Relaxed structures from a DFT study of N on O's site in Al2O3 (R-3c)

They can include metastable forms and reference structures, such as a clean host or a free molecule. Learned potentials proposed many of the starting structures, and made any amorphous part.

A periodic cell (Al152NO227, charge -1), relaxed in r2SCAN:
380
Lattice="4.7594 8.2436 12.996 -4.7594 8.2436 -12.996 -11.8986 6.8697 8.664" pbc="T T T"
Al -4.759 8.244 -11.071
Al -7.139 9.618 -10.588
O -4.032 6.981 -9.746
O -4.032 9.505 -9.746
Al -9.521 10.993 -8.905
Al -4.76 8.244 -8.422
O -3.111 5.609 -7.582
O -3.111 8.133 -7.581
O -5.491 9.728 -7.581
O -8.061 10.991 -7.581
O -3.305 10.99 -7.581
O -10.247 12.253 -7.579
Al -7.141 9.617 -6.739
Al -2.38 6.869 -6.256
Al -9.52 10.992 -6.256
Al -4.761 10.991 -6.256
O -4.031 6.759 -5.416
O -6.409 8.356 -5.419
O -8.597 9.618 -5.419
O -3.84 9.616 -5.416
O -6.411 10.881 -5.415
O -8.789 12.477 -5.414
O -4.035 12.474 -5.412
O -10.975 13.741 -5.411
Al -2.38 4.121 -4.574
Al -4.761 8.243 -4.573
Al -11.899 12.365 -4.573
Al -7.14 12.365 -4.572
Al -2.381 12.365 -4.574
Al -4.76 5.495 -4.089
Al -7.14 9.618 -4.09
Al -2.38 9.618 -4.091
Al -14.278 13.739 -4.092
Al -9.52 13.739 -4.089
Al -4.759 13.74 -4.09
O -5.486 6.983 -3.254
O -8.057 8.248 -3.258
O -10.245 9.511 -3.258
O -5.486 9.509 -3.253
O -3.109 5.385 -3.249
O -3.3 8.244 -3.249
O -7.868 11.104 -3.249
O -3.11 11.102 -3.249
O -10.44 12.366 -3.249
O -5.682 12.366 -3.248
O -12.628 13.628 -3.248
O -7.868 13.629 -3.249
O -3.112 13.628 -3.245
O -15.008 15.224 -3.246
O -10.247 15.224 -3.247
Al -7.14 6.872 -2.407
Al -2.379 6.869 -2.407
Al -9.521 10.987 -2.406
Al -4.76 10.991 -2.407
Al -11.899 15.113 -2.407
Al -7.14 15.114 -2.407
Al -2.378 4.12 -1.924
Al -4.758 8.243 -1.923
Al -11.899 12.364 -1.924
Al -7.14 12.364 -1.923
Al -2.379 12.366 -1.924
Al -14.279 16.487 -1.924
O -1.458 2.748 -1.08
O -4.027 4.01 -1.082
O -1.649 5.607 -1.084
O -3.832 6.87 -1.083
O -6.398 8.137 -1.086
O -1.648 8.133 -1.083
O -8.789 9.73 -1.083
O -4.026 9.73 -1.085
O -10.978 10.996 -1.086
O -6.215 10.992 -1.084
O -1.458 10.991 -1.082
O -13.552 12.258 -1.085
O -8.79 12.257 -1.084
O -4.029 12.255 -1.082
O -1.652 13.85 -1.078
O -11.171 13.851 -1.083
O -6.41 13.85 -1.083
O -13.359 15.112 -1.083
O -8.597 15.113 -1.083
O -3.839 15.114 -1.082
O -11.172 16.373 -1.084
Al -4.76 5.496 -0.24
Al -7.135 9.612 -0.238
Al -2.378 9.618 -0.241
Al -14.279 13.739 -0.241
Al -9.52 13.739 -0.241
Al -4.759 13.74 -0.241
Al 0 2.747 0.24
Al -7.149 6.86 0.245
Al -2.379 6.87 0.242
Al -9.52 10.991 0.245
Al -4.757 10.992 0.242
Al 0.001 10.992 0.242
Al -11.899 15.114 0.242
Al -7.139 15.113 0.242
Al -2.379 15.114 0.242
O -0.921 1.373 1.085
O -3.106 2.635 1.084
O -5.476 4.228 1.089
O -0.73 4.232 1.083
O -3.295 5.496 1.084
O -5.481 6.758 1.082
O -0.729 6.759 1.084
O -7.837 8.37 1.084
O -3.106 8.356 1.083
O -10.45 9.645 1.087
O -5.668 9.626 1.085
O -0.921 9.618 1.084
O -12.635 10.892 1.083
O -7.865 10.887 1.079
O -3.106 10.883 1.083
O -10.247 12.483 1.083
O -5.487 12.479 1.083
O -0.729 12.477 1.084
O -12.822 13.741 1.084
O -8.059 13.74 1.083
O -3.301 13.74 1.084
O -10.248 15.002 1.082
O -5.488 15.002 1.083
O -0.73 15.002 1.085
O -12.631 16.594 1.083
O -7.867 16.593 1.084
O -3.108 16.597 1.085
O -10.442 17.849 1.077
Al -2.379 4.122 1.925
Al -9.534 8.209 1.877
Al -4.761 8.245 1.923
Al 0.002 8.244 1.926
Al -11.899 12.363 1.923
Al -7.139 12.363 1.924
Al -2.379 12.366 1.925
Al -14.279 16.487 1.925
Al -9.52 16.487 1.923
Al -4.76 16.487 1.924
Al -4.76 5.496 2.408
Al 0.001 5.496 2.409
Al -11.894 9.612 2.407
Al -7.148 9.611 2.407
Al -2.379 9.618 2.408
Al -9.52 13.74 2.407
Al -4.76 13.739 2.407
Al 0 13.74 2.408
Al -11.899 17.863 2.406
Al -7.141 17.863 2.406
O -1.65 2.858 3.249
O 0.917 4.119 3.247
O -4.025 6.981 3.249
O 0.729 6.981 3.249
O -1.458 8.244 3.25
O -8.789 9.513 3.248
O 0.727 9.508 3.248
O -6.41 11.103 3.248
O -1.65 11.104 3.249
O -8.597 12.368 3.249
O -3.838 12.366 3.248
O -11.171 13.631 3.248
O -6.41 13.629 3.248
O -1.651 13.629 3.249
O -8.79 15.225 3.248
O -4.031 15.224 3.248
O -10.978 16.485 3.249
O -6.217 16.487 3.248
O -1.459 16.487 3.249
O -8.791 17.75 3.248
O -4.03 17.75 3.25
O -3.834 4.121 3.251
O -6.396 5.383 3.263
O -1.649 5.384 3.251
O -8.766 6.987 3.294
O -6.208 8.247 3.254
O -10.986 8.265 3.284
O -4.025 9.509 3.251
O -11.174 11.109 3.251
O -13.36 12.368 3.252
O 0.918 12.368 3.25
O -13.551 15.223 3.25
O -13.552 17.746 3.25
O -11.177 19.333 3.26
Al -0.001 2.748 4.091
Al -7.134 6.87 4.096
Al -2.379 6.87 4.091
Al -9.519 10.986 4.086
Al -4.761 10.991 4.089
Al 0 10.992 4.091
Al -11.898 15.113 4.09
Al -7.141 15.114 4.09
Al -2.381 15.113 4.091
Al -9.519 19.248 4.08
Al -2.381 4.122 4.574
Al -9.512 8.241 4.556
Al -4.758 8.245 4.573
Al 0.001 8.243 4.574
Al -11.898 12.364 4.572
Al -7.14 12.365 4.572
Al -2.381 12.366 4.574
Al -9.52 16.492 4.572
Al -4.761 16.488 4.574
Al -11.9 20.611 4.573
O -0.733 4.009 5.417
O -7.86 5.605 5.432
O -3.109 5.607 5.416
O 1.637 5.601 5.413
O -10.442 6.87 5.423
O -5.676 6.873 5.421
O -0.925 6.87 5.416
O -7.862 8.138 5.429
O -3.108 8.133 5.417
O 1.643 8.134 5.419
O -10.242 9.732 5.421
O -5.486 9.731 5.416
O -0.732 9.729 5.415
O -12.82 10.992 5.417
O -8.059 10.995 5.416
O -3.301 10.993 5.415
O 1.451 10.995 5.416
O -10.249 12.257 5.413
O -5.488 12.256 5.412
O -0.732 12.256 5.416
O -12.628 13.851 5.415
O -7.868 13.852 5.412
O -3.11 13.851 5.413
O -10.441 15.114 5.414
O -5.681 15.114 5.413
O -0.923 15.114 5.414
O -12.628 16.376 5.416
O -7.868 16.377 5.413
O -3.109 16.376 5.413
O -10.248 17.971 5.418
O -5.489 17.972 5.415
O -12.823 19.235 5.42
O -8.06 19.235 5.414
O -10.248 20.494 5.424
Al -4.761 5.496 6.257
Al -0.002 5.495 6.256
Al -11.895 9.614 6.253
Al -7.139 9.62 6.258
Al -2.38 9.619 6.258
Al -9.519 13.739 6.254
Al -4.761 13.74 6.258
Al -0.001 13.74 6.257
Al -11.897 17.862 6.256
Al -7.141 17.863 6.256
Al -7.141 6.873 6.742
Al -2.381 6.871 6.74
Al 2.382 6.864 6.736
Al -9.519 10.989 6.736
Al -4.76 10.993 6.74
Al -0.001 10.992 6.741
Al -11.897 15.114 6.739
Al -7.14 15.115 6.739
Al -2.381 15.113 6.74
Al -9.519 19.236 6.736
O -1.46 5.496 7.582
O -8.79 6.759 7.587
O -4.029 6.759 7.584
O 0.727 6.757 7.582
O -11.171 8.354 7.584
O -6.408 8.355 7.587
O -1.651 8.355 7.582
O -8.597 9.619 7.585
O -3.837 9.618 7.581
O 0.919 9.619 7.583
O -11.17 10.88 7.582
O -6.411 10.88 7.578
O -1.651 10.881 7.581
O -8.792 12.476 7.575
O -4.029 12.477 7.577
O 0.728 12.478 7.581
O -10.979 13.739 7.58
O -6.218 13.74 7.574
O -1.458 13.74 7.579
O -8.793 15.003 7.574
O -4.031 15.003 7.577
O -11.17 16.598 7.581
O -6.41 16.6 7.578
O -8.598 17.862 7.58
O -11.17 19.123 7.583
O -6.411 19.125 7.58
O -8.791 20.72 7.585
O -10.978 21.983 7.585
Al -9.519 8.245 8.422
Al -4.759 8.245 8.425
Al 0.001 8.244 8.422
Al -11.898 12.365 8.423
Al -7.141 12.368 8.42
Al -2.381 12.367 8.427
Al -9.517 16.487 8.424
Al -4.759 16.487 8.428
Al -11.898 20.609 8.422
Al -7.138 9.618 8.907
Al -2.38 9.62 8.908
Al 2.383 9.617 8.904
Al -9.52 13.74 8.903
Al -4.761 13.74 8.909
Al -7.139 17.857 8.908
O -0.73 6.981 9.748
O -8.061 8.243 9.749
O -3.3 8.243 9.747
O 1.456 8.244 9.748
O -10.25 9.505 9.748
O -5.486 9.506 9.747
O -0.73 9.507 9.749
O -7.873 11.1 9.743
O -3.109 11.102 9.748
O 1.649 11.103 9.748
O -10.443 12.364 9.745
O -5.683 12.358 9.731
O -0.921 12.364 9.744
O -7.876 13.626 9.732
O -3.105 13.626 9.738
O -10.252 15.224 9.743
O -5.489 15.226 9.739
O -8.067 16.484 9.74
O -10.25 17.751 9.747
O -7.869 19.346 9.746
O -10.441 20.609 9.749
Al 2.379 6.87 10.589
Al -9.52 10.991 10.589
Al -4.762 10.999 10.593
Al -0.003 10.995 10.59
Al -7.141 15.106 10.606
Al -9.519 19.233 10.589
Al -4.761 8.247 11.073
Al 0 8.245 11.071
Al -7.142 12.361 11.066
Al -2.39 12.372 11.083
Al -9.514 16.485 11.075
Al -4.762 16.479 11.082
O -1.65 8.132 11.913
O 3.108 8.132 11.918
O -8.793 9.725 11.914
O -4.028 9.726 11.913
O 0.73 9.728 11.914
O -6.223 10.979 11.899
O -1.457 10.993 11.914
O -8.798 12.248 11.908
O -4.04 12.259 11.913
O -6.428 13.833 11.869
O -1.635 13.85 11.902
O -8.604 15.116 11.914
O -3.808 15.111 11.88
O -6.425 16.394 11.878
O -8.795 17.979 11.91
Al -7.139 9.619 12.755
Al -2.38 9.619 12.756
Al 2.38 9.618 12.754
Al -9.509 13.744 12.755
Al -4.794 13.78 12.786
Al -7.138 17.854 12.754
Al -9.519 10.994 13.239
Al -4.757 10.993 13.237
Al 0.001 10.992 13.24
Al -9.518 19.235 13.238
Al -7.102 15.109 13.285
O -0.917 9.614 14.078
O -7.872 10.874 14.081
O -3.101 10.868 14.079
O -5.492 12.415 14.087
O -8.09 13.72 14.078
O -3.245 13.711 14.071
N -5.475 14.978 14.079
O -7.888 16.62 14.075
Al -7.126 12.37 14.918
Al -2.382 12.365 14.922
Al -9.519 16.488 14.918
Al -4.777 13.789 15.372
O -1.649 11.1 16.246
O -8.608 12.358 16.249
O -3.837 12.377 16.245
O -8.792 15.224 16.245
O -8.794 17.753 16.248
O -6.424 13.601 16.278
Al -7.132 15.111 17.076
Al -2.385 12.371 17.566
O -7.874 13.85 18.42
O -7.874 16.375 18.42
Al -4.759 13.741 19.249
Al -7.139 15.112 19.73
